Relaxed structures from a DFT study of SiH2Cl adsorbed on Si-terminated IrSi(011) (axes b < a < c)

They can include metastable forms and reference structures, such as a clean host or a free molecule. Learned potentials proposed many of the starting structures, and made any amorphous part.

A slab (ClH2Ir48Si49), relaxed in rev-vdW-DF2 with the first 48 atoms held:
100
Lattice="13.176 0 0 -5.5698 11.9409 0 0 0 22.5" pbc="T T F"
Si 6.923 2.416 6
Si -0.296 2.818 6
Si 2.237 5.401 6
Si 8.194 5.803 6
Si -2.449 8.386 6
Si 3.507 8.788 6
Si 6.04 11.371 6
Si -1.179 11.774 6
Ir 0.398 0.6 6.788
Ir 4.62 2.107 6.788
Ir 8.888 3.585 6.788
Ir -0.066 5.092 6.788
Ir 4.201 6.571 6.788
Ir 8.423 8.078 6.788
Ir -0.485 9.556 6.788
Ir 3.737 11.063 6.788
Ir 6.696 0.194 7.05
Ir 10.963 1.672 7.05
Ir 2.009 3.179 7.05
Ir 6.277 4.657 7.05
Ir -2.677 6.164 7.05
Ir 1.59 7.643 7.05
Ir 5.812 9.15 7.05
Ir -3.096 10.628 7.05
Si 2.703 0.961 7.837
Si 8.66 1.364 7.837
Si 11.193 3.947 7.837
Si 3.973 4.349 7.837
Si 6.506 6.932 7.837
Si -0.713 7.334 7.837
Si 1.82 9.917 7.837
Si 7.777 10.319 7.837
Si 12.434 0.724 8.916
Si 5.215 1.126 8.916
Si 7.747 3.709 8.916
Si 0.528 4.111 8.916
Si 3.061 6.694 8.916
Si 9.018 7.096 8.916
Si -1.625 9.68 8.916
Si 4.331 10.082 8.916
Ir 10.131 0.415 9.704
Ir 1.222 1.894 9.704
Ir 5.444 3.401 9.704
Ir 9.712 4.879 9.704
Ir 0.758 6.386 9.704
Ir 5.025 7.864 9.704
Ir -3.929 9.371 9.704
Ir 0.339 10.849 9.704
Ir 7.53 1.505 9.912
Ir -1.386 2.981 9.915
Ir 2.835 4.486 9.906
Ir -1.843 7.477 9.917
Ir 2.43 8.952 9.916
Ir 6.641 10.459 9.915
Ir -2.259 11.931 9.912
Ir 7.11 5.967 9.951
Si 3.511 2.276 10.735
Si -1.166 5.255 10.749
Si 4.8 5.652 10.72
Si 7.312 8.26 10.745
Si 0.14 8.622 10.747
Si 2.639 11.231 10.743
Si 9.47 2.667 10.826
Si -4.55 11.61 10.75
Si 0.115 2.156 11.878
Si 6.183 2.514 11.856
Si 8.645 5.144 11.86
Si 1.486 5.502 11.882
Si 3.946 8.133 11.879
Si -3.207 8.494 11.885
Si -0.749 11.107 11.877
Si 5.28 11.477 11.872
Ir 6.88 0.315 12.578
Ir 10.976 1.882 12.608
Ir 2.175 3.281 12.598
Ir -2.503 6.273 12.608
Ir 1.649 7.833 12.599
Ir 5.984 9.276 12.618
Ir -3.053 10.831 12.606
Ir 6.372 4.825 12.68
Ir 4.227 1.364 12.772
Ir -0.458 4.349 12.818
Ir 3.736 5.864 12.813
Ir 8.019 7.337 12.789
Ir -0.966 8.869 12.819
Ir 3.33 10.311 12.815
Ir 7.507 11.857 12.812
Ir 8.399 2.911 13.158
Si 9.151 0.625 13.432
Si 1.883 1.078 13.416
Si -0.237 6.635 13.407
Si 5.671 7.079 13.426
Si 8.245 9.613 13.412
Si 1.007 10.034 13.425
Si 4.394 3.63 13.455
Si 10.438 4.077 13.463
H 7.91 2.641 14.835
Si 7.072 4.145 14.769
Cl 5.261 3.387 15.795
H 7.67 4.935 15.877

A slab (ClH2Ir48Si49), relaxed in rev-vdW-DF2 with the first 48 atoms held:
100
Lattice="13.176 0 0 -5.5698 11.9409 0 0 0 22.5" pbc="T T F"
Si 6.923 2.416 6
Si -0.296 2.818 6
Si 2.237 5.401 6
Si 8.194 5.803 6
Si -2.449 8.386 6
Si 3.507 8.788 6
Si 6.04 11.371 6
Si -1.179 11.774 6
Ir 0.398 0.6 6.788
Ir 4.62 2.107 6.788
Ir 8.888 3.585 6.788
Ir -0.066 5.092 6.788
Ir 4.201 6.571 6.788
Ir 8.423 8.078 6.788
Ir -0.485 9.556 6.788
Ir 3.737 11.063 6.788
Ir 6.696 0.194 7.05
Ir 10.963 1.672 7.05
Ir 2.009 3.179 7.05
Ir 6.277 4.657 7.05
Ir -2.677 6.164 7.05
Ir 1.59 7.643 7.05
Ir 5.812 9.15 7.05
Ir -3.096 10.628 7.05
Si 2.703 0.961 7.837
Si 8.66 1.364 7.837
Si 11.193 3.947 7.837
Si 3.973 4.349 7.837
Si 6.506 6.932 7.837
Si -0.713 7.334 7.837
Si 1.82 9.917 7.837
Si 7.777 10.319 7.837
Si 12.434 0.724 8.916
Si 5.215 1.126 8.916
Si 7.747 3.709 8.916
Si 0.528 4.111 8.916
Si 3.061 6.694 8.916
Si 9.018 7.096 8.916
Si -1.625 9.68 8.916
Si 4.331 10.082 8.916
Ir 10.131 0.415 9.704
Ir 1.222 1.894 9.704
Ir 5.444 3.401 9.704
Ir 9.712 4.879 9.704
Ir 0.758 6.386 9.704
Ir 5.025 7.864 9.704
Ir -3.929 9.371 9.704
Ir 0.339 10.849 9.704
Ir 7.528 1.504 9.915
Ir -1.386 2.979 9.909
Ir 2.836 4.486 9.903
Ir -1.844 7.477 9.912
Ir 2.429 8.952 9.919
Ir 6.639 10.456 9.914
Ir -2.257 11.933 9.916
Ir 7.106 5.959 9.965
Si 3.519 2.273 10.727
Si -1.163 5.253 10.74
Si 4.801 5.651 10.724
Si 7.312 8.259 10.744
Si 0.14 8.621 10.748
Si 2.633 11.232 10.749
Si -4.55 11.607 10.745
Si 9.469 2.669 10.817
Si 0.099 2.141 11.868
Si 6.197 2.51 11.857
Si 8.624 5.124 11.871
Si 1.481 5.508 11.877
Si 3.942 8.137 11.878
Si -3.213 8.484 11.88
Si -0.747 11.103 11.877
Si 5.274 11.466 11.871
Ir 6.871 0.314 12.595
Ir 10.968 1.876 12.585
Ir 2.156 3.275 12.563
Ir -2.503 6.262 12.577
Ir 1.644 7.834 12.609
Ir 5.983 9.269 12.619
Ir -3.058 10.819 12.599
Ir 4.216 1.356 12.786
Ir -0.46 4.341 12.809
Ir 6.354 4.803 12.755
Ir 3.731 5.877 12.813
Ir 8.013 7.324 12.779
Ir -0.972 8.864 12.815
Ir 3.324 10.311 12.82
Ir 7.503 11.845 12.804
Ir 8.407 2.917 13.189
Si 9.147 0.627 13.426
Si 1.872 1.069 13.406
Si 4.368 3.629 13.362
Si -0.246 6.628 13.404
Si 5.673 7.077 13.433
Si 8.244 9.603 13.415
Si 0.998 10.03 13.434
Si 10.444 4.073 13.458
H 8.169 2.544 14.829
Si 7.022 3.987 14.847
H 6.04 3.236 15.692
Cl 7.943 5.287 16.187

A slab (ClH2Ir48Si49), relaxed in rev-vdW-DF2 with the first 48 atoms held:
100
Lattice="13.176 0 0 -5.5698 11.9409 0 0 0 22.5" pbc="T T F"
Si 6.923 2.416 6
Si -0.296 2.818 6
Si 2.237 5.401 6
Si 8.194 5.803 6
Si -2.449 8.386 6
Si 3.507 8.788 6
Si 6.04 11.371 6
Si -1.179 11.774 6
Ir 0.398 0.6 6.788
Ir 4.62 2.107 6.788
Ir 8.888 3.585 6.788
Ir -0.066 5.092 6.788
Ir 4.201 6.571 6.788
Ir 8.423 8.078 6.788
Ir -0.485 9.556 6.788
Ir 3.737 11.063 6.788
Ir 6.696 0.194 7.05
Ir 10.963 1.672 7.05
Ir 2.009 3.179 7.05
Ir 6.277 4.657 7.05
Ir -2.677 6.164 7.05
Ir 1.59 7.643 7.05
Ir 5.812 9.15 7.05
Ir -3.096 10.628 7.05
Si 2.703 0.961 7.837
Si 8.66 1.364 7.837
Si 11.193 3.947 7.837
Si 3.973 4.349 7.837
Si 6.506 6.932 7.837
Si -0.713 7.334 7.837
Si 1.82 9.917 7.837
Si 7.777 10.319 7.837
Si 12.434 0.724 8.916
Si 5.215 1.126 8.916
Si 7.747 3.709 8.916
Si 0.528 4.111 8.916
Si 3.061 6.694 8.916
Si 9.018 7.096 8.916
Si -1.625 9.68 8.916
Si 4.331 10.082 8.916
Ir 10.131 0.415 9.704
Ir 1.222 1.894 9.704
Ir 5.444 3.401 9.704
Ir 9.712 4.879 9.704
Ir 0.758 6.386 9.704
Ir 5.025 7.864 9.704
Ir -3.929 9.371 9.704
Ir 0.339 10.849 9.704
Ir 7.525 1.504 9.912
Ir -1.376 2.976 9.911
Ir 2.835 4.489 9.91
Ir 7.113 5.963 9.912
Ir -1.851 7.476 9.906
Ir 2.425 8.95 9.917
Ir 6.639 10.457 9.906
Ir -2.264 11.934 9.977
Si 3.508 2.294 10.74
Si 9.505 2.65 10.743
Si -1.171 5.259 10.737
Si 7.311 8.248 10.732
Si 0.126 8.625 10.75
Si 2.629 11.232 10.75
Si -4.565 11.608 10.733
Si 4.819 5.638 10.75
Si 0.122 2.162 11.87
Si 6.148 2.51 11.887
Si 8.607 5.126 11.878
Si 1.461 5.503 11.878
Si 3.91 8.118 11.885
Si -3.24 8.501 11.883
Si -0.747 11.115 11.874
Si 5.268 11.461 11.878
Ir 6.86 0.306 12.608
Ir 11.005 1.852 12.585
Ir 2.162 3.301 12.599
Ir 6.305 4.846 12.599
Ir -2.518 6.277 12.57
Ir 1.612 7.83 12.6
Ir 5.951 9.24 12.579
Ir 4.19 1.36 12.786
Ir 8.394 2.89 12.813
Ir -0.486 4.344 12.804
Ir 3.695 5.875 12.812
Ir 8.003 7.318 12.772
Ir -0.968 8.861 12.829
Ir 3.324 10.316 12.81
Ir -3.012 10.782 12.758
Ir 7.519 11.827 12.802
Si 9.121 0.655 13.416
Si 1.842 1.117 13.417
Si 4.425 3.633 13.411
Si 10.366 4.055 13.411
Si -0.262 6.615 13.41
Si 5.67 7.038 13.423
Si 1.008 10.028 13.42
Si 8.141 9.582 13.501
Si -3.12 10.377 15.016
H 8.578 9.543 15.132
H -3.507 11.4 16.032
Cl -1.935 9.022 16.056
